Relaxed surfaces of LaY2S4 (Cmcm)

Miller indices refer to the conventional cell with roughly a = 3.9 Å, b = 13.0 Å, c = 13.3 Å. A slab's termination, or an adsorbate's site, needn't be the most stable one. Unless it was free, the lattice is the bulk crystal's, which may come from another functional.

A (130) slab (8 La, 32 S and 16 Y atoms), relaxed in r2SCAN:
56
Lattice="8.7635 0 0 0 13.2301 0 0 0 26.5371" pbc="T T F"
S 5.187 9.923 7.544
La 2.438 9.923 8.251
S 8.748 8.208 8.444
S 8.748 11.637 8.444
Y 6.06 7.716 8.787
Y 6.06 12.129 8.787
S 3.419 6.929 8.852
S 3.419 12.916 8.852
Y 0.928 0.742 9.343
Y 0.928 5.873 9.343
S 6.996 1.425 9.364
S 6.996 5.19 9.364
S 1.973 3.308 9.65
La 4.884 3.308 10.006
La 8.452 9.923 10.883
S 2.566 9.923 10.986
S 6.102 8.251 11.379
S 6.102 11.594 11.379
Y 3.472 7.485 11.562
Y 3.472 12.36 11.562
S 0.928 0.086 11.867
S 0.928 6.529 11.867
Y 7.069 0.843 12.104
Y 7.069 5.773 12.104
S 4.417 1.598 12.283
S 4.417 5.017 12.283
La 2.029 3.308 12.714
S 7.912 3.308 12.742
La 5.877 9.923 13.824
S 8.757 9.923 13.795
S 3.489 8.213 14.255
S 3.489 11.632 14.255
Y 0.836 7.458 14.433
Y 0.836 12.388 14.433
S 6.978 6.701 14.67
S 6.978 13.144 14.67
Y 4.434 0.87 14.975
Y 4.434 5.745 14.975
S 1.804 1.636 15.158
S 1.804 4.979 15.158
S 5.339 3.308 15.551
La 8.217 3.308 15.654
La 3.022 9.923 16.531
S 5.932 9.923 16.887
Y 6.977 7.357 17.194
S 0.909 8.04 17.173
S 0.909 11.805 17.173
Y 6.977 12.488 17.194
S 4.487 0.314 17.685
S 4.487 6.301 17.685
Y 1.846 1.101 17.75
Y 1.846 5.514 17.75
S 7.921 1.593 18.093
S 7.921 5.022 18.093
La 5.468 3.308 18.286
S 2.718 3.308 18.993

A (001) slab (2 La, 8 S and 4 Y atoms), relaxed in r2SCAN with the first 6 atoms held:
14
Lattice="3.9172 0 0 1.9586 6.5019 0 0 0 27.1319" pbc="T T F"
S 0 0 11.128
Y 1.959 1.698 12.007
S 3.917 3.532 12.697
S 1.959 0.543 14.435
La 1.959 4.925 14.435
S 3.917 3.532 16.173
S 3.917 5.831 7.738
La 3.917 1.138 8.456
S 1.959 2.987 9.504
Y 3.917 4.764 10.21
Y 1.959 1.71 16.943
S 1.959 6.425 17.673
Y 3.917 4.685 18.519
S 1.959 3.083 19.288

A (023) slab (12 La, 48 S and 24 Y atoms), relaxed in r2SCAN with the first 30 atoms held:
84
Lattice="7.8344 0 0 1.9586 23.5692 0 0 0 26.5891" pbc="T T F"
S 1.959 1.668 11.47
S 5.876 1.668 11.47
S 3.917 5.007 11.838
S 7.834 5.007 11.838
S 1.959 8.456 12.077
S 5.876 8.456 12.077
S 1.959 12.339 12.611
S 5.876 12.339 12.611
Y 3.917 14.244 13.069
Y 7.834 14.244 13.069
Y 3.917 2.579 13.151
Y 7.834 2.579 13.151
La 3.917 10.21 13.267
La 7.834 10.21 13.267
S 1.959 16.143 13.295
S 5.876 16.143 13.295
La 3.917 22.075 13.322
La 7.834 22.075 13.322
Y 1.959 6.137 13.438
Y 5.876 6.137 13.438
Y 3.917 18.042 13.52
Y 7.834 18.042 13.52
S 1.959 19.946 13.978
S 5.876 19.946 13.978
S 3.917 0.26 14.512
S 7.834 0.26 14.512
S 1.959 3.71 14.751
S 5.876 3.71 14.751
S 3.917 7.049 15.119
S 7.834 7.049 15.119
S 3.906 23.164 8.203
S 7.845 23.164 8.203
S 1.959 19.294 8.291
S 7.834 3.214 8.403
S 3.917 3.17 8.46
S 3.917 7.032 8.867
S 7.834 7.036 8.869
Y 7.834 0.842 9.526
Y 1.958 8.781 9.488
Y 5.876 8.786 9.491
S 3.922 10.754 9.525
S 7.829 10.755 9.527
Y 3.749 20.899 9.501
Y 8.003 20.899 9.501
Y 3.917 0.752 9.568
La 1.964 4.787 9.569
La 5.871 4.788 9.568
Y 1.959 12.623 10.013
Y 5.876 12.651 10.026
S 3.854 14.538 10.056
S 7.897 14.537 10.056
La 1.959 16.995 10.128
La 5.876 16.518 10.586
S 4.044 18.641 10.963
S 7.708 18.641 10.963
S 5.876 21.887 11.076
S 1.959 21.994 11.152
S 1.959 10.292 15.437
S 5.876 10.399 15.513
S 4.044 13.645 15.626
S 7.708 13.645 15.626
La 5.876 15.767 16.003
La 1.959 15.29 16.461
S 3.854 17.748 16.533
S 7.897 17.748 16.533
Y 5.876 19.635 16.563
Y 1.958 19.663 16.576
La 3.922 3.928 17.021
La 7.829 3.93 17.021
Y 5.876 7.964 17.021
Y 1.959 7.874 17.063
Y 3.749 11.386 17.088
Y 8.002 11.386 17.088
S 3.922 21.531 17.062
S 7.829 21.531 17.064
Y 1.959 23.505 17.101
Y 5.875 23.499 17.099
S 1.959 1.68 17.72
S 5.876 1.684 17.722
S 5.876 5.546 18.129
S 1.959 5.502 18.186
S 1.959 12.991 18.298
S 3.906 9.121 18.386
S 7.845 9.121 18.386

A (131) slab (8 La, 32 S and 16 Y atoms), relaxed in r2SCAN with the first 19 atoms held:
56
Lattice="8.7635 0 0 2.6264 13.5456 0 0 0 26.7917" pbc="T T F"
La 2.054 1.133 11.336
S 7.932 1.126 11.367
S 6.131 9.634 11.569
Y 3.457 10.26 11.936
S 9.648 11.051 12.432
Y 7.075 11.843 12.928
S 4.401 12.469 13.295
La 5.852 7.424 13.528
S 8.737 7.431 13.497
Y 9.595 4.893 13.733
S 3.505 5.615 13.662
S 7.021 3.967 13.851
S 1.775 2.319 14.04
Y 4.448 3.04 13.97
S 5.305 0.503 14.205
La 8.191 0.509 14.174
S 3.505 9.011 14.408
Y 9.595 9.636 14.775
S 7.021 10.428 15.271
S 5.163 8.684 7.587
S 8.854 6.868 8.004
S 3.616 5.099 8.162
Y 6.154 6.252 8.238
La 2.39 8.825 8.17
S 7.069 3.634 8.321
S 1.824 1.806 8.474
Y 0.953 4.32 8.47
La 4.504 2.32 8.614
S 8.711 10.319 8.688
Y 6.049 10.695 9.16
S 3.403 11.432 9.427
Y 9.693 12.34 10.168
S 7.015 13.1 10.263
La 8.47 8.076 10.711
S 2.605 8.007 10.762
Y 3.5 5.488 10.923
S 6.139 6.273 10.867
Y 7.095 3.668 11.14
S 0.924 4.552 11.064
S 4.424 2.922 11.273
Y 4.47 11.272 15.799
S 10.522 11.883 16.104
Y 7.025 4.189 16.446
La 3.193 6.938 16.356
S 9.71 4.928 16.527
S 6.082 6.763 16.51
Y 1.864 2.358 16.664
S 4.502 3.111 16.776
S 7.948 1.71 16.935
La 5.431 0.006 16.993
S 9.553 8.35 17.236
S 5.244 13.412 17.207
Y 6.947 9.212 17.563
S 4.276 9.52 18.012
Y 10.558 10.477 18.273
S 8.143 11.283 18.912
